Relaxed structures from a DFT study of Mo on Al's site in AlN (P63mc)

They can include metastable forms and reference structures, such as a clean host or a free molecule. Learned potentials proposed many of the starting structures, and made any amorphous part.

A periodic cell (Al149MoN150, charge +1, net moment 2 μB), relaxed in r2SCAN:
300
Lattice="15.5355 0 0 -7.7677 13.4541 0 0 0 14.9367" pbc="T T T"
Al 0.008 1.8 0.002
Al 3.106 1.796 0.001
Al 6.203 1.8 0.002
Al 9.279 1.847 0.018
Al 12.468 1.847 0.018
Al -1.547 4.496 0.003
Al 1.554 4.484 0.001
Al 4.657 4.484 0.001
Al 7.759 4.496 0.003
Al 10.873 4.497 0.002
Al -3.11 7.176 0
Al -0.008 7.163 0.003
Al 3.106 7.164 0.002
Al 6.219 7.163 0.003
Al 9.321 7.176 0
Al 1.527 9.805 0.018
Al 4.684 9.805 0.018
Al -4.662 9.865 0
Al -1.565 9.861 0.002
Al 7.777 9.861 0.002
Al -6.202 12.558 0.003
Al -3.122 12.558 0.003
Al -0.067 12.566 0.018
Al 6.279 12.567 0.018
N -0.002 1.793 1.9
N 3.106 1.794 1.9
N 6.214 1.793 1.9
N 9.317 1.798 1.903
N 12.43 1.798 1.903
N -1.554 4.486 1.902
N 1.552 4.485 1.9
N 4.659 4.485 1.9
N 7.766 4.486 1.902
N 10.873 4.485 1.901
N -3.108 7.175 1.9
N -0.002 7.175 1.902
N 3.106 7.177 1.9
N 6.213 7.175 1.902
N 9.319 7.175 1.9
N -4.662 9.867 1.9
N -1.555 9.867 1.901
N 1.55 9.863 1.903
N 4.661 9.862 1.903
N 7.766 9.867 1.901
N -6.215 12.558 1.902
N -3.109 12.558 1.902
N -0.006 12.558 1.903
N 3.106 12.557 1.9
N 6.217 12.558 1.903
Al 1.554 0.898 2.493
Al 4.657 0.898 2.493
Al 7.762 0.9 2.501
Al 10.873 0.916 2.5
Al 13.985 0.9 2.502
Al 0 3.589 2.493
Al 3.106 3.588 2.491
Al 6.211 3.589 2.493
Al 9.319 3.597 2.499
Al 12.428 3.597 2.499
Al -1.556 6.279 2.494
Al 1.552 6.277 2.493
Al 4.66 6.277 2.493
Al 7.768 6.279 2.494
Al 10.873 6.281 2.492
Al -3.111 8.968 2.492
Al -0.009 8.964 2.499
Al 3.106 8.964 2.501
Al 6.22 8.964 2.499
Al 9.322 8.968 2.492
Al -4.662 11.659 2.494
Al -1.564 11.657 2.499
Al 1.536 11.651 2.5
Al 4.676 11.651 2.5
Al 7.775 11.657 2.499
N 1.552 0.897 4.391
N 4.66 0.897 4.391
N 7.768 0.896 4.397
N 10.873 0.895 4.392
N 13.979 0.896 4.397
N -0.001 3.588 4.39
N 3.106 3.588 4.39
N 6.213 3.588 4.39
N 9.32 3.587 4.395
N 12.427 3.587 4.395
N -1.555 6.279 4.392
N 1.552 6.279 4.391
N 4.659 6.279 4.391
N 7.766 6.279 4.391
N 10.873 6.279 4.39
N -3.108 8.97 4.39
N -0.001 8.97 4.395
N 3.106 8.971 4.397
N 6.212 8.971 4.395
N 9.32 8.97 4.39
N -4.662 11.66 4.392
N -1.554 11.661 4.395
N 1.554 11.662 4.392
N 4.657 11.662 4.392
N 7.765 11.661 4.395
Al 0.001 1.795 4.982
Al 3.106 1.795 4.981
Al 6.21 1.795 4.982
Al 9.319 1.795 4.988
Al 12.428 1.795 4.988
Al -1.553 4.486 4.982
Al 1.553 4.484 4.98
Al 4.659 4.484 4.98
Al 7.765 4.486 4.982
Al 10.873 4.487 4.983
Al -3.109 7.176 4.981
Al -0.001 7.174 4.982
Al 3.106 7.173 4.982
Al 6.213 7.174 4.982
Al 9.32 7.176 4.981
Al -4.662 9.866 4.981
Al -1.557 9.865 4.983
Al 1.552 9.866 4.988
Al 4.66 9.865 4.988
Al 7.769 9.865 4.983
Al -6.214 12.558 4.982
Al -3.11 12.558 4.982
Al -0.003 12.557 4.988
Al 3.106 12.557 4.991
Al 6.214 12.557 4.988
N -0.001 1.794 6.88
N 3.106 1.794 6.879
N 6.212 1.794 6.88
N 9.323 1.792 6.888
N 12.424 1.792 6.888
N -1.554 4.485 6.88
N 1.552 4.485 6.879
N 4.659 4.485 6.879
N 7.766 4.485 6.88
N 10.873 4.486 6.881
N -3.109 7.176 6.879
N -0.001 7.175 6.88
N 3.106 7.175 6.88
N 6.212 7.175 6.88
N 9.32 7.176 6.879
N -4.662 9.866 6.879
N -1.556 9.866 6.881
N 1.552 9.87 6.888
N 4.659 9.87 6.888
N 7.767 9.866 6.881
N -6.216 12.558 6.88
N -3.108 12.558 6.88
N 0.001 12.556 6.888
N 3.106 12.557 6.892
N 6.21 12.556 6.888
Al 1.553 0.898 7.469
Al 4.658 0.898 7.469
Al 7.763 0.899 7.469
Al 10.873 0.896 7.482
Al 13.984 0.899 7.469
Al 0 3.589 7.469
Al 3.106 3.588 7.469
Al 6.212 3.589 7.469
Al 9.32 3.592 7.468
Al 12.427 3.592 7.468
Al -1.556 6.279 7.468
Al 1.552 6.277 7.469
Al 4.659 6.277 7.469
Al 7.767 6.279 7.468
Al 10.873 6.28 7.469
Al -3.11 8.969 7.469
Al -0.005 8.967 7.468
Al 3.106 8.966 7.469
Al 6.216 8.967 7.468
Al 9.321 8.969 7.469
Al -4.662 11.66 7.468
Al -1.558 11.659 7.468
Al 1.553 11.661 7.482
Al 4.659 11.661 7.482
Al 7.77 11.659 7.468
N 1.553 0.897 9.369
N 4.659 0.897 9.369
N 7.763 0.899 9.368
N 10.873 0.893 9.395
N 13.984 0.899 9.368
N -0.001 3.588 9.369
N 3.106 3.588 9.369
N 6.212 3.588 9.369
N 9.32 3.591 9.368
N 12.427 3.591 9.368
N -1.556 6.279 9.367
N 1.552 6.278 9.369
N 4.659 6.278 9.369
N 7.767 6.279 9.367
N 10.873 6.28 9.369
N -3.109 8.969 9.369
N -0.004 8.968 9.368
N 3.106 8.966 9.368
N 6.216 8.968 9.368
N 9.321 8.969 9.369
N -4.662 11.659 9.367
N -1.558 11.659 9.368
N 1.556 11.663 9.395
N 4.656 11.663 9.395
N 7.769 11.659 9.368
Al 9.309 1.803 9.949
Al 12.438 1.803 9.949
Al 1.55 9.853 9.949
Al 4.662 9.853 9.949
Al -0.014 12.562 9.949
Al 6.226 12.562 9.949
Al 0.004 1.797 9.957
Al 3.106 1.795 9.957
Al 6.208 1.797 9.957
Al -1.552 4.488 9.954
Al 1.553 4.484 9.957
Al 4.658 4.484 9.957
Al 7.764 4.488 9.954
Al 10.873 4.488 9.955
Al -3.109 7.176 9.956
Al -0.002 7.172 9.954
Al 3.106 7.17 9.957
Al 6.214 7.172 9.954
Al 9.32 7.176 9.956
Al -4.662 9.866 9.956
Al -1.558 9.865 9.955
Al 7.769 9.865 9.955
Al -6.212 12.558 9.954
Al -3.112 12.558 9.954
Al 3.106 12.557 9.978
N 0.001 1.796 11.859
N 3.106 1.795 11.858
N 6.21 1.796 11.859
N 9.307 1.805 11.85
N 12.44 1.805 11.85
N -1.551 4.487 11.855
N 1.553 4.484 11.858
N 4.658 4.484 11.858
N 7.763 4.488 11.855
N 10.873 4.486 11.858
N -3.108 7.176 11.857
N -0.002 7.171 11.855
N 3.106 7.173 11.859
N 6.213 7.171 11.855
N 9.32 7.176 11.857
N -4.662 9.867 11.857
N -1.556 9.866 11.858
N 1.549 9.85 11.85
N 4.662 9.85 11.85
N 7.767 9.866 11.858
N -6.211 12.559 11.855
N -3.113 12.559 11.855
N -0.017 12.563 11.85
N 3.106 12.557 11.949
N 6.228 12.563 11.85
Al 1.556 0.898 12.445
Al 4.656 0.898 12.445
Al 7.759 0.902 12.442
Al 13.988 0.902 12.442
Al 10.873 0.951 12.396
Al 0.001 3.591 12.445
Al 3.106 3.588 12.446
Al 6.211 3.591 12.445
Al 9.314 3.602 12.442
Al 12.433 3.602 12.442
Al -1.556 6.279 12.444
Al 1.551 6.275 12.445
Al 4.66 6.275 12.445
Al 7.767 6.279 12.444
Al 10.873 6.282 12.446
Al -3.111 8.968 12.446
Al -0.011 8.957 12.442
Al 3.106 8.961 12.442
Al 6.222 8.957 12.442
Al 9.323 8.968 12.446
Al 1.505 11.633 12.396
Al 4.706 11.633 12.396
Al -4.662 11.659 12.444
Al -1.57 11.658 12.442
Al 7.782 11.658 12.442
N 1.553 0.896 14.348
N 4.658 0.896 14.347
N 7.769 0.896 14.349
N 13.978 0.896 14.349
N 10.873 1.023 14.315
N -0.002 3.589 14.347
N 3.106 3.588 14.347
N 6.213 3.589 14.347
N 9.313 3.61 14.344
N 12.434 3.61 14.344
N -1.557 6.28 14.345
N 1.551 6.278 14.347
N 4.66 6.278 14.347
N 7.769 6.28 14.345
N 10.873 6.282 14.346
N -3.112 8.968 14.346
N -0.017 8.953 14.344
N 3.106 8.973 14.349
N 6.228 8.953 14.344
N 9.323 8.968 14.346
N 1.443 11.597 14.315
N 4.769 11.597 14.315
N -4.662 11.658 14.345
N -1.577 11.656 14.344
N 7.789 11.655 14.344
Mo 3.106 12.557 14.774

A periodic cell (Al149MoN150, net moment 1 μB), relaxed in r2SCAN:
300
Lattice="15.5355 0 0 -7.7677 13.4541 0 0 0 14.9367" pbc="T T T"
Al -0.002 1.796 0
Al 3.105 1.794 0
Al 6.213 1.794 0
Al 9.321 1.796 0
Al 12.427 1.795 0.002
Al -1.549 4.48 0.001
Al 1.553 4.483 0
Al 4.659 4.484 0
Al 7.766 4.483 0
Al 10.868 4.48 0.001
Al 0.001 7.175 -0.001
Al 3.108 7.175 0
Al 6.211 7.175 0
Al 9.318 7.175 -0.001
Al 1.565 9.865 -0.001
Al 4.659 9.866 -0.001
Al 7.754 9.866 -0.001
Al -6.223 12.568 0
Al 0.005 12.568 0
Al 3.107 12.559 0.001
Al 6.211 12.559 0.001
N -0.003 1.793 1.9
N 3.106 1.792 1.902
N 6.213 1.792 1.902
N 9.321 1.793 1.9
N 12.427 1.792 1.901
N -1.54 4.457 1.899
N 1.555 4.481 1.902
N 4.659 4.483 1.901
N 7.764 4.481 1.902
N 10.859 4.458 1.899
N -3.107 6.992 1.872
N 0 7.173 1.904
N 3.109 7.173 1.902
N 6.211 7.174 1.902
N 9.32 7.173 1.904
N 1.59 9.868 1.898
N 4.659 9.868 1.899
N 7.728 9.869 1.898
N -4.853 9.955 1.851
N -1.366 9.952 1.852
N -3.108 12.546 1.902
N -6.235 12.583 1.899
N 0.017 12.582 1.899
N 3.11 12.56 1.901
N 6.209 12.56 1.901
Mo -3.114 9.04 2.156
Al 1.546 0.909 2.495
Al 4.66 0.897 2.491
Al 7.773 0.908 2.494
Al 10.874 0.898 2.49
Al 13.979 0.898 2.49
Al 0.006 3.578 2.494
Al 3.108 3.586 2.491
Al 6.211 3.586 2.491
Al 9.313 3.578 2.494
Al 12.427 3.585 2.49
Al -1.535 6.236 2.512
Al 10.856 6.237 2.512
Al 1.558 6.273 2.492
Al 4.66 6.274 2.491
Al 7.762 6.273 2.492
Al 0.069 8.96 2.513
Al 3.122 8.967 2.495
Al 6.196 8.967 2.495
Al 9.249 8.96 2.514
Al -4.692 11.705 2.511
Al -1.525 11.702 2.511
Al 1.559 11.663 2.49
Al 4.659 11.661 2.49
Al 7.759 11.663 2.49
N 1.551 0.899 4.395
N 4.659 0.896 4.391
N 7.768 0.899 4.394
N 10.873 0.898 4.391
N 13.981 0.898 4.391
N 0.001 3.586 4.395
N 3.107 3.586 4.391
N 6.212 3.587 4.391
N 9.318 3.586 4.395
N 12.427 3.588 4.392
N -1.546 6.272 4.401
N 1.555 6.277 4.392
N 4.659 6.277 4.391
N 7.764 6.277 4.392
N 10.864 6.272 4.4
N -3.109 8.974 4.377
N 0.01 8.967 4.4
N 3.109 8.968 4.395
N 6.209 8.968 4.395
N 9.308 8.968 4.4
N -4.669 11.671 4.397
N -1.548 11.67 4.397
N 1.554 11.66 4.392
N 4.659 11.66 4.391
N 7.764 11.661 4.392
Al -3.109 7.189 4.95
Al -0.003 1.794 4.984
Al 3.106 1.793 4.982
Al 6.213 1.793 4.982
Al 9.321 1.794 4.984
Al 12.427 1.794 4.98
Al -1.555 4.482 4.987
Al 1.553 4.483 4.982
Al 4.659 4.483 4.981
Al 7.765 4.483 4.982
Al 10.873 4.481 4.987
Al 0.001 7.174 4.989
Al 3.107 7.174 4.982
Al 6.212 7.174 4.982
Al 9.318 7.174 4.988
Al -4.65 9.863 4.96
Al -1.567 9.863 4.959
Al 1.557 9.869 4.989
Al 4.659 9.867 4.985
Al 7.761 9.869 4.989
Al -6.222 12.56 4.988
Al -3.108 12.556 4.986
Al 0.004 12.56 4.988
Al 3.107 12.558 4.98
Al 6.211 12.558 4.98
N -0.002 1.794 6.883
N 3.106 1.794 6.881
N 6.213 1.794 6.881
N 9.32 1.794 6.883
N 12.427 1.794 6.88
N -1.555 4.483 6.885
N 1.553 4.484 6.881
N 4.659 4.484 6.881
N 7.766 4.484 6.881
N 10.873 4.483 6.885
N -3.108 7.176 6.869
N 0 7.175 6.887
N 3.107 7.175 6.881
N 6.212 7.175 6.881
N 9.318 7.175 6.887
N -4.664 9.866 6.873
N -1.553 9.866 6.873
N 1.555 9.868 6.886
N 4.659 9.867 6.883
N 7.764 9.868 6.886
N -6.218 12.558 6.886
N -3.108 12.556 6.885
N 0.001 12.558 6.885
N 3.107 12.558 6.88
N 6.212 12.558 6.88
Al 1.552 0.898 7.471
Al 4.659 0.897 7.469
Al 7.766 0.898 7.471
Al 10.874 0.897 7.47
Al 13.98 0.897 7.47
Al -0.001 3.588 7.471
Al 3.106 3.587 7.47
Al 6.212 3.587 7.47
Al 9.319 3.588 7.471
Al 12.427 3.587 7.471
Al -1.56 6.281 7.466
Al 1.553 6.278 7.471
Al 4.659 6.278 7.47
Al 7.765 6.278 7.47
Al 10.878 6.281 7.466
Al -3.108 8.969 7.458
Al -0.004 8.972 7.468
Al 3.107 8.968 7.471
Al 6.212 8.968 7.471
Al 9.322 8.972 7.468
Al -4.663 11.656 7.468
Al -1.554 11.655 7.468
Al 1.555 11.662 7.471
Al 4.659 11.661 7.47
Al 7.764 11.662 7.472
N 1.552 0.898 9.37
N 4.659 0.898 9.368
N 7.766 0.898 9.37
N 10.874 0.897 9.37
N 13.98 0.897 9.37
N -0.001 3.588 9.37
N 3.106 3.588 9.37
N 6.212 3.588 9.37
N 9.319 3.588 9.37
N 12.427 3.587 9.37
N -1.558 6.28 9.371
N 1.554 6.278 9.369
N 4.659 6.278 9.37
N 7.765 6.278 9.369
N 10.877 6.28 9.371
N -3.108 8.97 9.368
N -0.003 8.972 9.372
N 3.107 8.968 9.37
N 6.212 8.968 9.37
N 9.322 8.972 9.373
N -4.663 11.657 9.372
N -1.554 11.657 9.372
N 1.554 11.662 9.369
N 4.659 11.661 9.37
N 7.764 11.662 9.369
Al -0.002 1.795 9.958
Al 3.106 1.794 9.958
Al 6.213 1.794 9.958
Al 9.32 1.795 9.958
Al 12.427 1.794 9.96
Al -1.555 4.485 9.956
Al 1.553 4.485 9.959
Al 4.659 4.484 9.959
Al 7.766 4.485 9.959
Al 10.874 4.485 9.956
Al -3.108 7.181 9.963
Al 0 7.174 9.952
Al 3.106 7.175 9.958
Al 6.212 7.175 9.958
Al 9.319 7.174 9.952
Al -4.658 9.864 9.964
Al -1.559 9.864 9.964
Al 1.554 9.868 9.954
Al 4.659 9.867 9.958
Al 7.765 9.868 9.954
Al -6.218 12.558 9.955
Al -3.108 12.559 9.952
Al 0.001 12.558 9.955
Al 3.107 12.558 9.959
Al 6.212 12.558 9.96
N 0.003 7.173 11.85
N -0.003 1.795 11.857
N 3.106 1.794 11.858
N 6.213 1.794 11.858
N 9.321 1.795 11.857
N 12.427 1.795 11.859
N -1.555 4.484 11.854
N 1.553 4.484 11.858
N 4.659 4.484 11.859
N 7.765 4.484 11.858
N 10.874 4.484 11.855
N -3.108 7.184 11.875
N 3.107 7.175 11.858
N 6.212 7.175 11.858
N 9.316 7.173 11.85
N -4.657 9.863 11.877
N -1.56 9.863 11.877
N 1.556 9.869 11.853
N 4.659 9.868 11.856
N 7.762 9.869 11.853
N -6.219 12.56 11.853
N -3.108 12.562 11.85
N 0.002 12.559 11.853
N 3.107 12.559 11.859
N 6.212 12.559 11.859
Al 1.551 0.899 12.445
Al 4.659 0.899 12.448
Al 7.768 0.899 12.445
Al 10.874 0.898 12.448
Al 13.98 0.898 12.448
Al -0.001 3.588 12.445
Al 3.106 3.588 12.448
Al 6.213 3.588 12.448
Al 9.32 3.588 12.445
Al 12.427 3.589 12.447
Al -1.548 6.276 12.441
Al 1.554 6.277 12.447
Al 4.659 6.278 12.448
Al 7.765 6.277 12.447
Al 10.867 6.276 12.441
Al 0.01 8.964 12.436
Al 3.108 8.969 12.444
Al 6.211 8.969 12.444
Al 9.309 8.964 12.435
Al -4.663 11.672 12.436
Al -1.554 11.671 12.436
Al 1.554 11.661 12.446
Al 4.659 11.661 12.448
Al 7.765 11.661 12.446
Al -3.108 8.969 12.482
N 1.55 0.903 14.344
N 4.659 0.897 14.349
N 7.768 0.902 14.344
N 10.874 0.898 14.348
N 13.98 0.898 14.348
N 0.002 3.586 14.344
N 3.107 3.587 14.348
N 6.212 3.587 14.348
N 9.317 3.586 14.344
N 12.427 3.59 14.348
N -1.541 6.271 14.334
N 1.555 6.277 14.348
N 4.659 6.277 14.348
N 7.764 6.277 14.349
N 10.859 6.271 14.334
N 0.02 8.962 14.327
N 3.111 8.967 14.343
N 6.207 8.967 14.343
N 9.298 8.963 14.327
N -4.667 11.682 14.329
N -1.55 11.682 14.33
N 1.553 11.661 14.348
N 4.659 11.66 14.348
N 7.765 11.661 14.348
N -3.108 8.972 14.445
Al -3.109 7.121 14.935
Al -4.718 9.901 14.9
Al -1.5 9.9 14.903
Al -3.108 12.556 14.935

A periodic cell (Al149MoN150, charge -1, net moment 4 μB), relaxed in r2SCAN:
300
Lattice="15.5355 0 0 -7.7677 13.4541 0 0 0 14.9367" pbc="T T T"
Al 3.106 1.794 0.003
Al 9.297 1.804 0.01
Al 12.45 1.804 0.01
Al -1.545 4.493 0.007
Al 1.555 4.48 0.003
Al 4.656 4.48 0.003
Al 7.757 4.493 0.006
Al -3.107 7.175 0
Al -0.006 7.159 0.006
Al 3.106 7.164 0.002
Al 6.217 7.159 0.006
Al 9.319 7.175 0
Al 1.538 9.827 0.001
Al 4.673 9.827 0.001
Al -4.662 9.868 0.001
Al -6.212 12.559 0.004
Al -3.112 12.559 0.004
Al 0.017 12.561 0.004
Al 6.195 12.561 0.004
N 0 1.794 1.903
N 3.106 1.794 1.904
N 6.212 1.794 1.903
N 9.314 1.81 1.918
N 12.434 1.81 1.918
N -1.548 4.49 1.909
N 1.554 4.482 1.904
N 4.657 4.482 1.904
N 7.76 4.49 1.909
N 10.874 4.489 1.904
N -3.107 7.176 1.903
N -0.001 7.169 1.908
N 3.106 7.171 1.905
N 6.212 7.169 1.908
N 9.319 7.176 1.903
N -4.662 9.867 1.903
N -1.555 9.865 1.903
N 1.548 9.855 1.908
N 4.663 9.855 1.908
N 7.767 9.865 1.903
N -6.211 12.559 1.907
N -3.113 12.559 1.907
N -0.011 12.556 1.914
N 6.223 12.556 1.914
N 3.106 12.553 2.064
Al 1.552 0.897 2.491
Al 4.66 0.897 2.491
Al 7.772 0.894 2.493
Al 10.874 0.907 2.501
Al 13.976 0.894 2.493
Al -0.001 3.586 2.491
Al 3.106 3.586 2.492
Al 6.213 3.586 2.491
Al 9.318 3.596 2.493
Al 12.429 3.596 2.493
Al -1.555 6.28 2.494
Al 1.553 6.276 2.492
Al 4.659 6.276 2.492
Al 7.766 6.28 2.494
Al 10.874 6.28 2.487
Al -3.108 8.97 2.488
Al -0.003 8.966 2.491
Al 3.106 8.971 2.493
Al 6.214 8.966 2.491
Al 9.319 8.97 2.488
Al -4.662 11.66 2.492
Al -1.558 11.66 2.489
Al 1.541 11.654 2.502
Al 4.671 11.654 2.501
Al 7.769 11.66 2.489
N 1.553 0.897 4.392
N 4.658 0.897 4.392
N 7.765 0.898 4.398
N 10.874 0.915 4.412
N 13.982 0.898 4.398
N 0 3.588 4.392
N 3.106 3.587 4.392
N 6.212 3.588 4.392
N 9.318 3.596 4.397
N 12.429 3.596 4.397
N -1.556 6.281 4.394
N 1.552 6.276 4.393
N 4.66 6.276 4.393
N 7.767 6.281 4.394
N 10.874 6.283 4.39
N -3.11 8.969 4.39
N -0.004 8.966 4.394
N 3.106 8.967 4.397
N 6.216 8.966 4.394
N 9.321 8.969 4.39
N -4.662 11.659 4.393
N -1.56 11.659 4.393
N 1.539 11.651 4.41
N 4.673 11.651 4.41
N 7.772 11.659 4.393
Al -0.001 1.794 4.978
Al 3.106 1.793 4.98
Al 6.212 1.794 4.978
Al 9.32 1.8 4.983
Al 12.428 1.8 4.983
Al -1.553 4.487 4.979
Al 1.553 4.484 4.98
Al 4.659 4.484 4.98
Al 7.765 4.487 4.979
Al 10.874 4.49 4.979
Al -3.109 7.177 4.98
Al -0.002 7.175 4.98
Al 3.106 7.174 4.978
Al 6.213 7.175 4.98
Al 9.321 7.177 4.98
Al -4.662 9.866 4.98
Al -1.556 9.866 4.978
Al 1.55 9.864 4.984
Al 4.662 9.864 4.984
Al 7.768 9.866 4.978
Al -6.214 12.557 4.979
Al -3.109 12.557 4.979
Al -0.005 12.555 4.983
Al 3.106 12.559 4.957
Al 6.216 12.555 4.983
N 0.003 1.796 6.877
N 3.106 1.794 6.879
N 6.209 1.796 6.877
N 9.318 1.798 6.885
N 12.429 1.798 6.885
N -1.552 4.487 6.878
N 1.553 4.484 6.879
N 4.658 4.484 6.879
N 7.764 4.487 6.878
N 10.874 4.49 6.877
N -3.109 7.177 6.881
N -0.001 7.174 6.879
N 3.106 7.171 6.877
N 6.213 7.174 6.879
N 9.321 7.177 6.881
N -4.662 9.866 6.881
N -1.557 9.865 6.878
N 1.551 9.864 6.885
N 4.661 9.864 6.885
N 7.769 9.865 6.878
N -6.214 12.557 6.879
N -3.11 12.557 6.879
N -0.004 12.556 6.884
N 3.106 12.558 6.871
N 6.215 12.556 6.884
Al 1.553 0.896 7.468
Al 4.659 0.896 7.468
Al 7.763 0.898 7.462
Al 10.874 0.894 7.465
Al 13.984 0.898 7.462
Al -0.001 3.588 7.468
Al 3.106 3.587 7.469
Al 6.212 3.588 7.468
Al 9.32 3.593 7.464
Al 12.427 3.593 7.464
Al -1.555 6.28 7.469
Al 1.552 6.278 7.468
Al 4.659 6.278 7.468
Al 7.766 6.28 7.469
Al 10.874 6.28 7.472
Al -3.108 8.97 7.472
Al -0.004 8.968 7.467
Al 3.106 8.965 7.463
Al 6.216 8.968 7.467
Al 9.32 8.97 7.472
Al -4.662 11.66 7.47
Al -1.557 11.659 7.467
Al 1.557 11.663 7.467
Al 4.655 11.663 7.467
Al 7.768 11.659 7.467
N 1.554 0.896 9.366
N 4.658 0.896 9.366
N 7.759 0.899 9.355
N 10.874 0.895 9.372
N 13.988 0.899 9.355
N -0.001 3.589 9.366
N 3.106 3.587 9.368
N 6.212 3.589 9.366
N 9.32 3.597 9.359
N 12.427 3.597 9.359
N -1.556 6.28 9.368
N 1.552 6.277 9.366
N 4.66 6.277 9.366
N 7.767 6.28 9.368
N 10.874 6.281 9.372
N -3.109 8.97 9.372
N -0.006 8.967 9.363
N 3.106 8.961 9.355
N 6.218 8.967 9.362
N 9.32 8.97 9.372
N -4.662 11.659 9.369
N -1.558 11.657 9.363
N 1.558 11.662 9.374
N 4.654 11.662 9.374
N 7.77 11.657 9.363
Al 9.31 1.802 9.937
Al 12.438 1.802 9.937
Al 1.553 9.858 9.945
Al 4.658 9.858 9.945
Al -0.006 12.56 9.949
Al 6.217 12.56 9.949
Al 0.001 1.795 9.956
Al 3.106 1.792 9.959
Al 6.21 1.795 9.956
Al -1.555 4.486 9.958
Al 1.552 4.484 9.959
Al 4.66 4.484 9.959
Al 7.766 4.486 9.958
Al 10.874 4.485 9.963
Al -3.108 7.176 9.963
Al -0.001 7.175 9.959
Al 3.106 7.173 9.958
Al 6.213 7.175 9.959
Al 9.32 7.176 9.963
Al -4.662 9.867 9.963
Al -1.554 9.867 9.963
Al 7.765 9.867 9.963
Al -6.216 12.556 9.961
Al -3.108 12.556 9.961
Al 3.106 12.56 9.985
N 9.296 1.813 11.819
N 12.452 1.813 11.819
N 1.554 9.842 11.829
N 4.658 9.842 11.829
N -0.013 12.565 11.835
N 6.225 12.565 11.835
N 0.007 1.797 11.851
N 3.106 1.793 11.857
N 6.205 1.797 11.851
N -1.55 4.489 11.855
N 1.554 4.483 11.857
N 4.658 4.483 11.857
N 7.761 4.489 11.855
N 10.874 4.483 11.863
N -3.108 7.176 11.861
N -0.001 7.17 11.855
N 3.106 7.165 11.855
N 6.213 7.17 11.855
N 9.32 7.176 11.861
N -4.662 9.867 11.861
N -1.552 9.868 11.863
N 7.764 9.868 11.863
N -6.214 12.557 11.858
N -3.11 12.557 11.858
N 3.106 12.568 11.921
Al 1.553 0.896 12.449
Al 4.659 0.896 12.449
Al 7.764 0.899 12.439
Al 13.983 0.899 12.439
Al 10.874 0.967 12.397
Al 0 3.587 12.449
Al 3.106 3.586 12.448
Al 6.212 3.587 12.449
Al 1.552 6.275 12.449
Al 4.66 6.275 12.449
Al 3.106 8.963 12.443
Al 1.518 11.63 12.437
Al 4.694 11.63 12.437
Al 9.312 3.59 12.46
Al 12.435 3.59 12.46
Al -1.553 6.278 12.451
Al 7.765 6.278 12.451
Al 10.874 6.277 12.454
Al -3.106 8.971 12.454
Al 0.002 8.963 12.455
Al 6.21 8.963 12.455
Al 9.318 8.971 12.454
Al -4.662 11.662 12.453
Al -1.552 11.665 12.461
Al 7.764 11.665 12.461
N 10.874 1.208 14.233
N 1.559 0.899 14.349
N 4.652 0.899 14.349
N 7.743 0.908 14.331
N 14.004 0.908 14.331
N 0.006 3.59 14.35
N 3.106 3.585 14.348
N 6.205 3.59 14.35
N -1.555 6.278 14.349
N 1.552 6.268 14.35
N 4.659 6.268 14.35
N 7.766 6.278 14.349
N 3.106 8.943 14.343
N 1.376 11.514 14.273
N 4.835 11.514 14.273
N 9.291 3.62 14.355
N 12.456 3.621 14.355
N 10.874 6.28 14.352
N -0.02 8.926 14.35
N 6.232 8.926 14.35
N -3.11 8.97 14.352
N 9.321 8.97 14.352
N -4.662 11.661 14.351
N -1.577 11.668 14.356
N 7.788 11.668 14.356
Al 0.005 1.794 14.935
Al 6.207 1.794 14.935
Al 10.874 4.475 14.933
Al -1.548 9.871 14.934
Al 7.759 9.871 14.934
Mo 3.106 12.691 14.891
